Relaxed structures: SrAlSi2

The amount of Sn in SrAlSi2 was varied, by putting it in place of one Al atom in cells of 72, 32 and 16 atoms. In each cell the atoms and the lattice relaxed.

SrAlSi2 (P-3m1), relaxed in LDA (GPAW):
{"group": "P-3m1", "cell": {"a": 4.073, "c": 12.115}, "sites": [["Al", "2d", "1/3", "2/3", 0.5753], ["Si", "2d", "1/3", "2/3", 0.3627], ["Si", "2d", "1/3", "2/3", 0.9722], ["Sr", "2c", 0, 0, 0.1971]]}

SrAlSi2 (P-3m1), relaxed in r2SCAN+D3(BJ)-ATM (our DFT code):
{"group": "P-3m1", "cell": {"a": 4.101, "c": 12.399}, "sites": [["Al", "2d", "1/3", "2/3", 0.5737], ["Si", "2d", "1/3", "2/3", 0.3658], ["Si", "2d", "1/3", "2/3", 0.9708], ["Sr", "2c", 0, 0, 0.1995]]}

SrAlSi2 (P-3m1), relaxed in HSE06 (our DFT code):
{"group": "P-3m1", "cell": {"a": 4.11, "c": 12.481}, "sites": [["Al", "2d", "1/3", "2/3", 0.5743], ["Si", "2d", "1/3", "2/3", 0.3662], ["Si", "2d", "1/3", "2/3", 0.9697], ["Sr", "2c", 0, 0, 0.2006]]}

Sn substituting for Al in SrAlSi2 (P-3m1), 5.56% Sn, relaxed in r2SCAN (our DFT code):
{"group": "R3m", "cell": {"a": 12.387, "c": 37.357}, "sites": [["Al", "3a", 0, 0, 0.4132], ["Al", "3a", 0, 0, 0.7466], ["Al", "9b", 0.2197, 0.4394, 0.6964], ["Al", "9b", 0.2214, 0.1107, 0.6974], ["Al", "9b", 0.2217, 0.1108, 0.3639], ["Al", "18c", 0.0017, 0.3314, 0.413], ["Si", "3a", 0, 0, 0.0115], ["Si", "3a", 0, 0, 0.212], ["Si", "3a", 0, 0, 0.3439], ["Si", "3a", 0, 0, 0.5459], ["Si", "3a", 0, 0, 0.6774], ["Si", "3a", 0, 0, 0.8806], ["Si", "9b", 0.2163, 0.4326, 0.7674], ["Si", "9b", 0.2215, 0.1108, 0.7669], ["Si", "9b", 0.2218, 0.1109, 0.4334], ["Si", "9b", 0.222, 0.111, 0.565], ["Si", "9b", 0.222, 0.4441, 0.5657], ["Si", "9b", 0.2222, 0.4444, 0.8984], ["Si", "18c", 0.0001, 0.3338, 0.2128], ["Si", "18c", 0.0005, 0.3348, 0.0106], ["Sn", "3a", 0, 0, 0.0835], ["Sr", "9b", 0.109, 0.5545, 0.8231], ["Sr", "9b", 0.1097, 0.2194, 0.8239], ["Sr", "9b", 0.1102, 0.5551, 0.6219], ["Sr", "9b", 0.1107, 0.2213, 0.6216], ["Sr", "9b", 0.111, 0.2219, 0.288], ["Sr", "9b", 0.1111, 0.5555, 0.156]]}

Sn substituting for Al in SrAlSi2 (P-3m1), 5.56% Sn, relaxed in PBEsol (our DFT code):
{"group": "R3m", "cell": {"a": 12.345, "c": 36.569}, "sites": [["Al", "3a", 0, 0, 0.0804], ["Al", "3a", 0, 0, 0.4138], ["Al", "9b", 0.2197, 0.4395, 0.3626], ["Al", "9b", 0.2214, 0.1107, 0.3636], ["Al", "9b", 0.2216, 0.1108, 0.03], ["Al", "18c", 0.0017, 0.3313, 0.0801], ["Si", "3a", 0, 0, 0.0095], ["Si", "3a", 0, 0, 0.2132], ["Si", "3a", 0, 0, 0.343], ["Si", "3a", 0, 0, 0.548], ["Si", "3a", 0, 0, 0.6771], ["Si", "3a", 0, 0, 0.8793], ["Si", "9b", 0.2161, 0.4323, 0.4351], ["Si", "9b", 0.2214, 0.1107, 0.4347], ["Si", "9b", 0.2216, 0.1108, 0.1011], ["Si", "9b", 0.222, 0.111, 0.2311], ["Si", "9b", 0.222, 0.4441, 0.2318], ["Si", "9b", 0.2221, 0.1111, 0.8977], ["Si", "18c", 0.0002, 0.3337, 0.8801], ["Si", "18c", 0.0005, 0.3349, 0.6761], ["Sn", "3a", 0, 0, 0.7507], ["Sr", "9b", 0.1091, 0.5546, 0.4902], ["Sr", "9b", 0.1096, 0.2191, 0.4913], ["Sr", "9b", 0.1103, 0.5551, 0.2881], ["Sr", "9b", 0.1107, 0.2214, 0.2877], ["Sr", "9b", 0.1109, 0.5555, 0.8233], ["Sr", "9b", 0.1109, 0.2219, 0.954]]}

Sn substituting for Al in SrAlSi2 (P-3m1), 5.56% Sn, relaxed in r2SCAN+D3(BJ)-ATM (our DFT code):
{"group": "R3m", "cell": {"a": 12.338, "c": 37.131}, "sites": [["Al", "3a", 0, 0, 0.4132], ["Al", "3a", 0, 0, 0.7467], ["Al", "9b", 0.2197, 0.4394, 0.6964], ["Al", "9b", 0.2214, 0.1107, 0.6974], ["Al", "9b", 0.2216, 0.1108, 0.3639], ["Al", "18c", 0.0017, 0.3314, 0.413], ["Si", "3a", 0, 0, 0.0112], ["Si", "3a", 0, 0, 0.2121], ["Si", "3a", 0, 0, 0.3438], ["Si", "3a", 0, 0, 0.5459], ["Si", "3a", 0, 0, 0.6773], ["Si", "3a", 0, 0, 0.8807], ["Si", "9b", 0.2163, 0.4326, 0.7676], ["Si", "9b", 0.2215, 0.1108, 0.7671], ["Si", "9b", 0.2217, 0.1109, 0.4335], ["Si", "9b", 0.222, 0.111, 0.565], ["Si", "9b", 0.222, 0.444, 0.5657], ["Si", "9b", 0.2222, 0.4444, 0.8983], ["Si", "18c", 0.0001, 0.3338, 0.2129], ["Si", "18c", 0.0005, 0.3348, 0.0104], ["Sn", "3a", 0, 0, 0.0835], ["Sr", "9b", 0.109, 0.5545, 0.8231], ["Sr", "9b", 0.1096, 0.2193, 0.824], ["Sr", "9b", 0.1102, 0.5551, 0.6219], ["Sr", "9b", 0.1107, 0.2213, 0.6216], ["Sr", "9b", 0.111, 0.2219, 0.2879], ["Sr", "9b", 0.1111, 0.5555, 0.1561]]}

Sn substituting for Al in SrAlSi2 (P-3m1), 5.56% Sn, relaxed in HSE06 (our DFT code):
{"group": "R3m", "cell": {"a": 12.349, "c": 37.477}, "sites": [["Al", "3a", 0, 0, 0.0799], ["Al", "3a", 0, 0, 0.4133], ["Al", "9b", 0.2197, 0.4393, 0.363], ["Al", "9b", 0.2214, 0.1107, 0.364], ["Al", "9b", 0.2216, 0.1108, 0.0306], ["Al", "18c", 0.0016, 0.3314, 0.0797], ["Si", "3a", 0, 0, 0.0106], ["Si", "3a", 0, 0, 0.2119], ["Si", "3a", 0, 0, 0.3441], ["Si", "3a", 0, 0, 0.5467], ["Si", "3a", 0, 0, 0.6782], ["Si", "3a", 0, 0, 0.8782], ["Si", "9b", 0.2165, 0.4329, 0.4341], ["Si", "9b", 0.2215, 0.1107, 0.4336], ["Si", "9b", 0.2218, 0.1109, 0.1], ["Si", "9b", 0.2219, 0.111, 0.2323], ["Si", "9b", 0.222, 0.4441, 0.2329], ["Si", "9b", 0.2222, 0.4443, 0.5655], ["Si", "18c", 0.0001, 0.3339, 0.879], ["Si", "18c", 0.0005, 0.3349, 0.6773], ["Sn", "3a", 0, 0, 0.7499], ["Sr", "9b", 0.1089, 0.5544, 0.4896], ["Sr", "9b", 0.1097, 0.2194, 0.4904], ["Sr", "9b", 0.11, 0.555, 0.2888], ["Sr", "9b", 0.1107, 0.2213, 0.2886], ["Sr", "9b", 0.1109, 0.2219, 0.9549], ["Sr", "9b", 0.1111, 0.5555, 0.8224]]}

Sn substituting for Al in SrAlSi2 (P-3m1), 12.5% Sn, relaxed in r2SCAN (our DFT code):
{"group": "P3m1", "cell": {"a": 8.284, "c": 12.466}, "sites": [["Al", "1b", "1/3", "2/3", 0.5767], ["Al", "3d", 0.0044, 0.5022, 0.4305], ["Al", "3d", 0.3397, 0.1699, 0.5774], ["Si", "1a", 0, 0, 0.0306], ["Si", "1a", 0, 0, 0.6317], ["Si", "1b", "1/3", "2/3", 0.3677], ["Si", "1b", "1/3", "2/3", 0.9692], ["Si", "3d", 0.0007, 0.5003, 0.6364], ["Si", "3d", 0.0017, 0.5008, 0.0268], ["Si", "3d", 0.3319, 0.1659, 0.9707], ["Si", "3d", 0.3525, 0.1762, 0.3645], ["Sn", "1a", 0, 0, 0.4157], ["Sr", "1c", "2/3", "1/3", 0.1882], ["Sr", "1c", "2/3", "1/3", 0.8044], ["Sr", "3d", 0.1665, 0.3331, 0.8025], ["Sr", "3d", 0.1679, 0.3358, 0.1965]]}

Sn substituting for Al in SrAlSi2 (P-3m1), 12.5% Sn, relaxed in PBEsol (our DFT code):
{"group": "P3m1", "cell": {"a": 8.256, "c": 12.187}, "sites": [["Al", "1b", "1/3", "2/3", 0.5788], ["Al", "3d", 0.0048, 0.5024, 0.4292], ["Al", "3d", 0.3397, 0.1698, 0.5791], ["Si", "1a", 0, 0, 0.0282], ["Si", "1a", 0, 0, 0.6348], ["Si", "1b", "1/3", "2/3", 0.3644], ["Si", "1b", "1/3", "2/3", 0.9717], ["Si", "3d", 0.0008, 0.5004, 0.6401], ["Si", "3d", 0.0017, 0.5009, 0.0241], ["Si", "3d", 0.332, 0.166, 0.973], ["Si", "3d", 0.3532, 0.1766, 0.361], ["Sn", "1a", 0, 0, 0.4135], ["Sr", "1c", "2/3", "1/3", 0.1863], ["Sr", "1c", "2/3", "1/3", 0.806], ["Sr", "3d", 0.1663, 0.3326, 0.804], ["Sr", "3d", 0.1678, 0.3356, 0.195]]}

Sn substituting for Al in SrAlSi2 (P-3m1), 12.5% Sn, relaxed in r2SCAN+D3(BJ)-ATM (our DFT code):
{"group": "P3m1", "cell": {"a": 8.251, "c": 12.387}, "sites": [["Al", "1b", "1/3", "2/3", 0.5769], ["Al", "3d", 0.0045, 0.5022, 0.4305], ["Al", "3d", 0.3397, 0.1699, 0.5773], ["Si", "1a", 0, 0, 0.0306], ["Si", "1a", 0, 0, 0.6323], ["Si", "1b", "1/3", "2/3", 0.3671], ["Si", "1b", "1/3", "2/3", 0.9696], ["Si", "3d", 0.0007, 0.5003, 0.637], ["Si", "3d", 0.0016, 0.5008, 0.0265], ["Si", "3d", 0.3319, 0.1659, 0.9709], ["Si", "3d", 0.3527, 0.1763, 0.3638], ["Sn", "1a", 0, 0, 0.4155], ["Sr", "1c", "2/3", "1/3", 0.1879], ["Sr", "1c", "2/3", "1/3", 0.8046], ["Sr", "3d", 0.1665, 0.333, 0.8027], ["Sr", "3d", 0.1679, 0.3358, 0.1963]]}

Sn substituting for Al in SrAlSi2 (P-3m1), 12.5% Sn, relaxed in HSE06 (our DFT code):
{"group": "P3m1", "cell": {"a": 8.263, "c": 12.491}, "sites": [["Al", "1b", "1/3", "2/3", 0.5771], ["Al", "3d", 0.0046, 0.5023, 0.4305], ["Al", "3d", 0.3399, 0.1699, 0.5776], ["Si", "1a", 0, 0, 0.0326], ["Si", "1a", 0, 0, 0.6312], ["Si", "1b", "1/3", "2/3", 0.3678], ["Si", "1b", "1/3", "2/3", 0.9679], ["Si", "3d", 0.0008, 0.5004, 0.6364], ["Si", "3d", 0.0018, 0.5009, 0.0279], ["Si", "3d", 0.3318, 0.1659, 0.9692], ["Si", "3d", 0.3524, 0.1762, 0.3645], ["Sn", "1a", 0, 0, 0.4159], ["Sr", "1c", "2/3", "1/3", 0.1881], ["Sr", "1c", "2/3", "1/3", 0.8038], ["Sr", "3d", 0.1666, 0.3332, 0.8019], ["Sr", "3d", 0.168, 0.336, 0.1971]]}

Sn substituting for Al in SrAlSi2 (P-3m1), 25% Sn, relaxed in r2SCAN (our DFT code):
16
Lattice="2.0875 -3.6157 0 2.0875 3.6157 0 0 0 24.9675" pbc="T T T"
Si 2.088 -1.205 0.223
Sr 0 0 2.229
Si 2.088 1.205 4.47
Sn 2.088 -1.205 5.382
Al 2.088 1.205 7.446
Si 2.088 -1.205 8.05
Sr 0 0 10.197
Si 2.088 1.205 12.216
Si 2.088 -1.205 12.866
Sr 0 0 14.982
Si 2.088 1.205 17.036
Al 2.088 -1.205 17.762
Al 2.088 1.205 19.62
Si 2.088 -1.205 20.347
Sr 0 0 22.401
Si 2.088 1.205 24.513

Sn substituting for Al in SrAlSi2 (P-3m1), 25% Sn, relaxed in PBEsol (our DFT code):
16
Lattice="2.0778 -3.5989 0 2.0778 3.5989 0 0 0 24.454" pbc="T T T"
Si 2.078 -1.2 0.194
Sr 0 0 2.174
Si 2.078 1.2 4.331
Sn 2.078 -1.2 5.271
Al 2.078 1.2 7.323
Si 2.078 -1.2 7.946
Sr 0 0 10
Si 2.078 1.2 11.989
Si 2.078 -1.2 12.577
Sr 0 0 14.643
Si 2.078 1.2 16.642
Al 2.078 -1.2 17.37
Al 2.078 1.2 19.232
Si 2.078 -1.2 19.96
Sr 0 0 21.96
Si 2.078 1.2 24.02

Sn substituting for Al in SrAlSi2 (P-3m1), 25% Sn, relaxed in LDA (GPAW):
16
Lattice="2.0646 -3.5759 0 2.0646 3.5759 0 0 0 24.1949" pbc="T T T"
Si 2.065 -1.192 0.192
Sr 0 0 2.159
Si 2.065 1.192 4.281
Sn 2.065 -1.192 5.205
Al 2.065 1.192 7.244
Si 2.065 -1.192 7.859
Sr 0 0 9.884
Si 2.065 1.192 11.861
Si 2.065 -1.192 12.436
Sr 0 0 14.483
Si 2.065 1.192 16.464
Al 2.065 -1.192 17.183
Al 2.065 1.192 19.036
Si 2.065 -1.192 19.756
Sr 0 0 21.737
Si 2.065 1.192 23.778

Sn substituting for Al in SrAlSi2 (P-3m1), 25% Sn, relaxed in r2SCAN+D3(BJ)-ATM (our DFT code):
16
Lattice="2.0797 -3.6022 0 2.0797 3.6022 0 0 0 24.7871" pbc="T T T"
Si 2.08 -1.201 0.223
Sr 0 0 2.223
Si 2.08 1.201 4.429
Sn 2.08 -1.201 5.337
Al 2.08 1.201 7.379
Si 2.08 -1.201 8
Sr 0 0 10.115
Si 2.08 1.201 12.124
Si 2.08 -1.201 12.766
Sr 0 0 14.868
Si 2.08 1.201 16.907
Al 2.08 -1.201 17.633
Al 2.08 1.201 19.483
Si 2.08 -1.201 20.21
Sr 0 0 22.249
Si 2.08 1.201 24.349

Sn substituting for Al in SrAlSi2 (P-3m1), 25% Sn, relaxed in HSE06 (our DFT code):
16
Lattice="2.0807 -3.6038 0 2.0807 3.6038 0 0 0 25.0699" pbc="T T T"
Si 2.081 -1.201 0.226
Sr 0 0 2.222
Si 2.081 1.201 4.483
Sn 2.081 -1.201 5.418
Al 2.081 1.201 7.503
Si 2.081 -1.201 8.095
Sr 0 0 10.254
Si 2.081 1.201 12.256
Si 2.081 -1.201 12.941
Sr 0 0 15.055
Si 2.081 1.201 17.105
Al 2.081 -1.201 17.83
Al 2.081 1.201 19.696
Si 2.081 -1.201 20.421
Sr 0 0 22.472
Si 2.081 1.201 24.584
